Relaxed structures from a DFT study of Al(C2H5)3Cl adsorbed on Al-terminated θ-CuAl2(001)

They can include metastable forms and reference structures, such as a clean host or a free molecule. Learned potentials proposed many of the starting structures, and made any amorphous part.

A slab (Al65C6ClCu24H15), relaxed in rev-vdW-DF2 with the first 48 atoms held:
111
Lattice="12.0884 0 0 0 12.0884 0 0 0 27.5" pbc="T T F"
Al 3.979 0.957 6
Al 10.023 0.957 6
Al 0.957 2.065 6
Al 7.001 2.065 6
Al 5.088 3.979 6
Al 11.132 3.979 6
Al 2.065 5.088 6
Al 8.11 5.088 6
Al 3.979 7.001 6
Al 10.023 7.001 6
Al 0.957 8.11 6
Al 7.001 8.11 6
Al 5.088 10.023 6
Al 11.132 10.023 6
Al 2.065 11.132 6
Al 8.11 11.132 6
Cu 0 0 7.218
Cu 6.044 0 7.218
Cu 3.022 3.022 7.218
Cu 9.066 3.022 7.218
Cu 0 6.044 7.218
Cu 6.044 6.044 7.218
Cu 3.022 9.066 7.218
Cu 9.066 9.066 7.218
Al 2.065 0.957 8.435
Al 8.11 0.957 8.435
Al 5.088 2.065 8.435
Al 11.132 2.065 8.435
Al 0.957 3.979 8.435
Al 7.001 3.979 8.435
Al 3.979 5.088 8.435
Al 10.023 5.088 8.435
Al 2.065 7.001 8.435
Al 8.11 7.001 8.435
Al 5.088 8.11 8.435
Al 11.132 8.11 8.435
Al 0.957 10.023 8.435
Al 7.001 10.023 8.435
Al 3.979 11.132 8.435
Al 10.023 11.132 8.435
Cu 0 0 9.653
Cu 6.044 0 9.653
Cu 3.022 3.022 9.653
Cu 9.066 3.022 9.653
Cu 0 6.044 9.653
Cu 6.044 6.044 9.653
Cu 3.022 9.066 9.653
Cu 9.066 9.066 9.653
Al 3.965 0.943 10.812
Al 10.011 0.936 10.811
Al 0.944 2.083 10.81
Al 6.989 2.077 10.821
Al 5.093 3.971 10.821
Al 11.142 3.979 10.817
Al 2.064 5.104 10.81
Al 8.134 5.112 10.794
Al 3.948 6.986 10.801
Al 0.949 8.1 10.83
Al 6.978 8.126 10.802
Al 5.084 10.015 10.816
Al 11.147 9.987 10.773
Al 2.069 11.135 10.825
Al 8.121 11.133 10.816
Al 10.038 7.015 10.861
Cu 0.001 0.007 12.113
Cu 6.047 0.001 12.128
Cu 3.021 3.023 12.122
Cu 9.066 3.002 12.121
Cu 6.019 6.045 12.111
Cu 9.06 9.046 12.128
Cu 2.985 9.059 12.136
Cu 12.069 6.083 12.168
Al 0.787 9.919 13.004
Al 2.096 0.928 13.099
Al 8.178 0.879 13.083
Al 5.131 2.111 13.093
Al 11.175 2.102 13.092
Al 0.936 3.973 13.106
Al 6.987 3.97 13.1
Al 9.964 5.093 13.088
Al 3.893 5.159 13.06
Al 8.101 6.947 13.072
Al 5.089 8.138 13.087
Al 6.959 9.984 13.096
Al 10.036 11.106 13.106
Al 3.947 11.157 13.105
Al 2.036 7.006 13.234
Al 11.011 8.067 13.36
H 1.901 8.178 14.968
H 1.255 6.528 15.469
Cl 10.551 7.834 15.645
H 1.097 10.631 15.643
H 3.829 6.565 15.814
C 1.793 7.439 15.801
H 10.651 10.915 15.886
H 11.529 0.25 16.485
C 3.133 7.132 16.463
C 0.58 10.444 16.611
C 11.369 11.259 16.655
H 3.649 8.058 16.762
Al 0.423 8.477 16.89
H 2.985 6.531 17.374
H 1.284 10.836 17.371
H 10.855 11.153 17.623
H 11.034 5.876 17.976
H 0.68 5.622 18.212
C 11.888 6.149 18.616
C 0.014 7.672 18.649
H 11.215 8.166 19.085
H 0.844 7.916 19.338
H 11.692 5.725 19.614

A slab (Al65C6ClCu24H15), relaxed in rev-vdW-DF2 with the first 48 atoms held:
111
Lattice="12.0884 0 0 0 12.0884 0 0 0 27.5" pbc="T T F"
Al 3.979 0.957 6
Al 10.023 0.957 6
Al 0.957 2.065 6
Al 7.001 2.065 6
Al 5.088 3.979 6
Al 11.132 3.979 6
Al 2.065 5.088 6
Al 8.11 5.088 6
Al 3.979 7.001 6
Al 10.023 7.001 6
Al 0.957 8.11 6
Al 7.001 8.11 6
Al 5.088 10.023 6
Al 11.132 10.023 6
Al 2.065 11.132 6
Al 8.11 11.132 6
Cu 0 0 7.218
Cu 6.044 0 7.218
Cu 3.022 3.022 7.218
Cu 9.066 3.022 7.218
Cu 0 6.044 7.218
Cu 6.044 6.044 7.218
Cu 3.022 9.066 7.218
Cu 9.066 9.066 7.218
Al 2.065 0.957 8.435
Al 8.11 0.957 8.435
Al 5.088 2.065 8.435
Al 11.132 2.065 8.435
Al 0.957 3.979 8.435
Al 7.001 3.979 8.435
Al 3.979 5.088 8.435
Al 10.023 5.088 8.435
Al 2.065 7.001 8.435
Al 8.11 7.001 8.435
Al 5.088 8.11 8.435
Al 11.132 8.11 8.435
Al 0.957 10.023 8.435
Al 7.001 10.023 8.435
Al 3.979 11.132 8.435
Al 10.023 11.132 8.435
Cu 0 0 9.653
Cu 6.044 0 9.653
Cu 3.022 3.022 9.653
Cu 9.066 3.022 9.653
Cu 0 6.044 9.653
Cu 6.044 6.044 9.653
Cu 3.022 9.066 9.653
Cu 9.066 9.066 9.653
Al 10.029 0.941 10.806
Al 3.965 0.95 10.81
Al 0.932 2.06 10.799
Al 6.999 2.064 10.837
Al 11.138 3.943 10.791
Al 5.1 3.964 10.811
Al 2.069 5.09 10.834
Al 8.115 5.077 10.813
Al 3.966 6.988 10.818
Al 10.006 6.967 10.799
Al 0.934 8.135 10.791
Al 7.002 8.124 10.824
Al 5.113 10.018 10.817
Al 2.073 11.149 10.807
Al 8.142 11.138 10.773
Al 11.114 10.041 10.861
Cu 6.044 0.01 12.121
Cu 3.003 3.025 12.127
Cu 9.066 2.974 12.135
Cu 0.003 6.003 12.119
Cu 6.041 6.05 12.125
Cu 9.089 9.042 12.132
Cu 3.053 9.07 12.117
Cu 12.043 12.072 12.165
Al 8.269 0.746 12.991
Al 0.811 3.818 13.035
Al 11.208 8.098 13.043
Al 2.054 0.944 13.107
Al 5.107 2.108 13.101
Al 6.973 3.955 13.11
Al 3.935 5.131 13.095
Al 10.006 5.057 13.102
Al 8.158 6.928 13.086
Al 2.082 6.992 13.101
Al 5.175 8.187 13.083
Al 0.973 9.971 13.072
Al 7.044 10.049 13.125
Al 3.936 11.192 13.088
Al 11.024 1.956 13.318
Al 10.155 10.896 13.43
C 10.335 10.81 15.495
H 11.339 11.274 15.544
H 9.484 11.506 15.627
Cl 10.701 2.054 15.852
H 9.253 8.983 15.947
H 11.02 8.81 15.977
C 10.189 9.485 16.238
H 1.479 0.681 16.416
H 1.29 11.006 16.378
H 7.628 1.171 16.482
H 7.475 11.495 16.595
C 1.396 11.873 17.054
Al 10.547 0.236 17.221
C 7.571 0.33 17.193
H 10.18 9.574 17.34
H 2.364 11.752 17.567
H 6.626 0.441 17.749
C 0.218 11.982 18.035
C 8.795 0.285 18.123
H 0.406 0.718 18.748
H 0.158 11.071 18.657
H 8.798 1.179 18.774
H 8.715 11.514 18.813

A slab (Al65C6ClCu24H15), relaxed in rev-vdW-DF2 with the first 48 atoms held:
111
Lattice="12.0884 0 0 0 12.0884 0 0 0 27.5" pbc="T T F"
Al 3.979 0.957 6
Al 10.023 0.957 6
Al 0.957 2.065 6
Al 7.001 2.065 6
Al 5.088 3.979 6
Al 11.132 3.979 6
Al 2.065 5.088 6
Al 8.11 5.088 6
Al 3.979 7.001 6
Al 10.023 7.001 6
Al 0.957 8.11 6
Al 7.001 8.11 6
Al 5.088 10.023 6
Al 11.132 10.023 6
Al 2.065 11.132 6
Al 8.11 11.132 6
Cu 0 0 7.218
Cu 6.044 0 7.218
Cu 3.022 3.022 7.218
Cu 9.066 3.022 7.218
Cu 0 6.044 7.218
Cu 6.044 6.044 7.218
Cu 3.022 9.066 7.218
Cu 9.066 9.066 7.218
Al 2.065 0.957 8.435
Al 8.11 0.957 8.435
Al 5.088 2.065 8.435
Al 11.132 2.065 8.435
Al 0.957 3.979 8.435
Al 7.001 3.979 8.435
Al 3.979 5.088 8.435
Al 10.023 5.088 8.435
Al 2.065 7.001 8.435
Al 8.11 7.001 8.435
Al 5.088 8.11 8.435
Al 11.132 8.11 8.435
Al 0.957 10.023 8.435
Al 7.001 10.023 8.435
Al 3.979 11.132 8.435
Al 10.023 11.132 8.435
Cu 0 0 9.653
Cu 6.044 0 9.653
Cu 3.022 3.022 9.653
Cu 9.066 3.022 9.653
Cu 0 6.044 9.653
Cu 6.044 6.044 9.653
Cu 3.022 9.066 9.653
Cu 9.066 9.066 9.653
Al 3.978 0.945 10.816
Al 9.986 0.941 10.773
Al 0.936 2.076 10.81
Al 5.112 3.954 10.795
Al 11.134 3.967 10.814
Al 2.078 5.1 10.82
Al 8.125 5.11 10.803
Al 3.973 6.997 10.824
Al 10.016 7.003 10.815
Al 0.944 8.123 10.812
Al 6.989 8.14 10.801
Al 5.106 10.025 10.81
Al 11.136 10.02 10.827
Al 2.082 11.144 10.809
Al 8.1 11.14 10.82
Al 7.016 2.05 10.861
Cu 3.004 3.02 12.121
Cu 9.046 3.027 12.129
Cu 0.002 6.041 12.126
Cu 6.044 6.069 12.114
Cu 3.028 9.067 12.122
Cu 9.066 9.1 12.133
Cu 12.087 12.084 12.116
Cu 6.083 0.018 12.167
Al 9.899 11.304 13.004
Al 2.096 0.912 13.091
Al 5.095 2.122 13.088
Al 11.111 2.058 13.101
Al 0.883 3.913 13.083
Al 6.947 3.987 13.072
Al 3.967 5.101 13.099
Al 9.989 5.126 13.096
Al 2.11 6.959 13.094
Al 8.141 6.995 13.087
Al 11.163 8.139 13.103
Al 5.172 8.206 13.057
Al 0.933 9.992 13.1
Al 3.97 11.153 13.103
Al 7.03 10.057 13.236
Al 8.057 1.088 13.375
H 8.208 9.901 15.076
H 6.701 10.925 15.314
H 10.676 10.977 15.517
Cl 7.854 1.535 15.669
H 10.931 1.442 15.775
C 7.455 10.273 15.81
H 6.189 8.461 15.922
H 0.304 0.56 16.27
C 11.324 0.71 16.507
C 10.513 11.497 16.487
C 6.797 9.123 16.569
Al 8.556 11.629 16.851
H 7.553 8.491 17.06
H 10.932 10.795 17.236
H 6.131 9.507 17.357
H 11.271 1.208 17.488
H 6.816 0.166 18.623
C 7.897 12.028 18.672
H 8.567 2.024 18.847
H 7.968 11.099 19.27
C 8.636 1.074 19.401
H 9.708 0.849 19.518
H 8.236 1.261 20.411

A slab (Al65C6ClCu24H15), relaxed in rev-vdW-DF2 with the first 48 atoms held:
111
Lattice="12.0884 0 0 0 12.0884 0 0 0 27.5" pbc="T T F"
Al 3.979 0.957 6
Al 10.023 0.957 6
Al 0.957 2.065 6
Al 7.001 2.065 6
Al 5.088 3.979 6
Al 11.132 3.979 6
Al 2.065 5.088 6
Al 8.11 5.088 6
Al 3.979 7.001 6
Al 10.023 7.001 6
Al 0.957 8.11 6
Al 7.001 8.11 6
Al 5.088 10.023 6
Al 11.132 10.023 6
Al 2.065 11.132 6
Al 8.11 11.132 6
Cu 0 0 7.218
Cu 6.044 0 7.218
Cu 3.022 3.022 7.218
Cu 9.066 3.022 7.218
Cu 0 6.044 7.218
Cu 6.044 6.044 7.218
Cu 3.022 9.066 7.218
Cu 9.066 9.066 7.218
Al 2.065 0.957 8.435
Al 8.11 0.957 8.435
Al 5.088 2.065 8.435
Al 11.132 2.065 8.435
Al 0.957 3.979 8.435
Al 7.001 3.979 8.435
Al 3.979 5.088 8.435
Al 10.023 5.088 8.435
Al 2.065 7.001 8.435
Al 8.11 7.001 8.435
Al 5.088 8.11 8.435
Al 11.132 8.11 8.435
Al 0.957 10.023 8.435
Al 7.001 10.023 8.435
Al 3.979 11.132 8.435
Al 10.023 11.132 8.435
Cu 0 0 9.653
Cu 6.044 0 9.653
Cu 3.022 3.022 9.653
Cu 9.066 3.022 9.653
Cu 0 6.044 9.653
Cu 6.044 6.044 9.653
Cu 3.022 9.066 9.653
Cu 9.066 9.066 9.653
Al 3.966 0.943 10.813
Al 10.011 0.936 10.81
Al 0.944 2.084 10.81
Al 6.989 2.076 10.822
Al 5.093 3.971 10.819
Al 11.143 3.979 10.817
Al 2.065 5.103 10.811
Al 8.135 5.113 10.794
Al 3.948 6.986 10.802
Al 0.947 8.1 10.832
Al 6.979 8.126 10.802
Al 5.084 10.015 10.815
Al 11.145 9.989 10.77
Al 2.07 11.136 10.824
Al 8.12 11.133 10.817
Al 10.04 7.016 10.862
Cu 0 0.009 12.112
Cu 6.047 0.001 12.129
Cu 3.02 3.022 12.122
Cu 9.066 3.003 12.121
Cu 6.021 6.046 12.111
Cu 9.06 9.045 12.13
Cu 2.984 9.059 12.135
Cu 12.072 6.084 12.169
Al 0.782 9.922 13
Al 2.096 0.926 13.099
Al 8.18 0.877 13.083
Al 5.131 2.111 13.093
Al 11.176 2.105 13.091
Al 0.938 3.975 13.108
Al 6.986 3.97 13.1
Al 9.966 5.093 13.088
Al 3.901 5.151 13.065
Al 8.102 6.947 13.072
Al 5.088 8.139 13.086
Al 6.958 9.983 13.097
Al 10.039 11.104 13.108
Al 3.947 11.156 13.105
Al 2.047 6.998 13.227
Al 11.011 8.064 13.365
H 1.746 8.172 14.909
H 1.395 6.508 15.605
H 1.046 10.677 15.647
H 3.956 6.929 15.724
Cl 10.582 7.796 15.653
C 1.818 7.51 15.809
H 10.588 10.882 15.872
C 3.235 7.468 16.371
H 11.419 0.247 16.463
H 3.632 8.484 16.524
C 0.528 10.478 16.611
C 11.292 11.253 16.641
Al 0.427 8.509 16.903
H 3.249 6.961 17.348
H 1.211 10.896 17.376
H 10.775 11.14 17.608
H 11.272 5.806 18.001
H 0.922 5.728 18.318
C 12.066 6.175 18.669
C 0.045 7.711 18.672
H 11.191 8.128 19.069
H 0.827 8.049 19.378
H 11.867 5.756 19.669

A slab (Al65C6ClCu24H15), relaxed in rev-vdW-DF2 with the first 48 atoms held:
111
Lattice="12.0884 0 0 0 12.0884 0 0 0 27.5" pbc="T T F"
Al 3.979 0.957 6
Al 10.023 0.957 6
Al 0.957 2.065 6
Al 7.001 2.065 6
Al 5.088 3.979 6
Al 11.132 3.979 6
Al 2.065 5.088 6
Al 8.11 5.088 6
Al 3.979 7.001 6
Al 10.023 7.001 6
Al 0.957 8.11 6
Al 7.001 8.11 6
Al 5.088 10.023 6
Al 11.132 10.023 6
Al 2.065 11.132 6
Al 8.11 11.132 6
Cu 0 0 7.218
Cu 6.044 0 7.218
Cu 3.022 3.022 7.218
Cu 9.066 3.022 7.218
Cu 0 6.044 7.218
Cu 6.044 6.044 7.218
Cu 3.022 9.066 7.218
Cu 9.066 9.066 7.218
Al 2.065 0.957 8.435
Al 8.11 0.957 8.435
Al 5.088 2.065 8.435
Al 11.132 2.065 8.435
Al 0.957 3.979 8.435
Al 7.001 3.979 8.435
Al 3.979 5.088 8.435
Al 10.023 5.088 8.435
Al 2.065 7.001 8.435
Al 8.11 7.001 8.435
Al 5.088 8.11 8.435
Al 11.132 8.11 8.435
Al 0.957 10.023 8.435
Al 7.001 10.023 8.435
Al 3.979 11.132 8.435
Al 10.023 11.132 8.435
Cu 0 0 9.653
Cu 6.044 0 9.653
Cu 3.022 3.022 9.653
Cu 9.066 3.022 9.653
Cu 0 6.044 9.653
Cu 6.044 6.044 9.653
Cu 3.022 9.066 9.653
Cu 9.066 9.066 9.653
Al 3.948 0.945 10.801
Al 0.948 2.056 10.82
Al 6.977 2.081 10.802
Al 11.147 3.942 10.774
Al 5.085 3.972 10.816
Al 2.069 5.092 10.827
Al 8.122 5.091 10.814
Al 3.965 6.989 10.811
Al 10.013 6.98 10.811
Al 0.945 8.126 10.809
Al 6.988 8.123 10.82
Al 5.091 10.018 10.824
Al 11.143 10.022 10.817
Al 2.063 11.151 10.81
Al 8.134 11.156 10.795
Al 10.037 0.972 10.859
Cu 6.019 0 12.114
Cu 2.987 3.022 12.134
Cu 9.059 3.002 12.127
Cu 0.005 6.043 12.116
Cu 6.048 6.047 12.126
Cu 9.068 9.048 12.121
Cu 3.021 9.073 12.123
Cu 12.069 0.039 12.167
Al 0.786 3.856 13.005
Al 8.101 0.904 13.072
Al 5.091 2.096 13.088
Al 6.961 3.944 13.095
Al 3.949 5.12 13.104
Al 10.032 5.065 13.103
Al 8.176 6.927 13.083
Al 2.096 6.978 13.1
Al 11.177 8.141 13.092
Al 5.128 8.153 13.095
Al 0.935 10.016 13.103
Al 6.986 10.01 13.099
Al 9.965 11.14 13.088
Al 3.88 11.219 13.057
Al 2.028 0.989 13.238
Al 11 2.017 13.369
H 2.193 2.155 15.089
H 1.141 0.664 15.307
H 1.085 4.634 15.474
Cl 10.545 1.832 15.662
C 1.801 1.404 15.814
H 3.584 0.1 15.933
H 10.659 4.966 15.887
H 11.602 6.386 16.385
C 0.627 4.473 16.476
C 2.931 0.718 16.578
C 11.438 5.313 16.592
Al 0.445 2.521 16.842
H 3.576 1.458 17.076
H 1.389 4.865 17.179
H 2.527 0.056 17.359
H 10.994 5.239 17.598
H 12.015 0.816 18.696
C 0.034 1.916 18.68
H 11.132 2.308 18.976
H 2.087 1.948 19.473
C 1.091 2.354 19.71
H 1.194 3.451 19.745
H 0.847 2.024 20.733
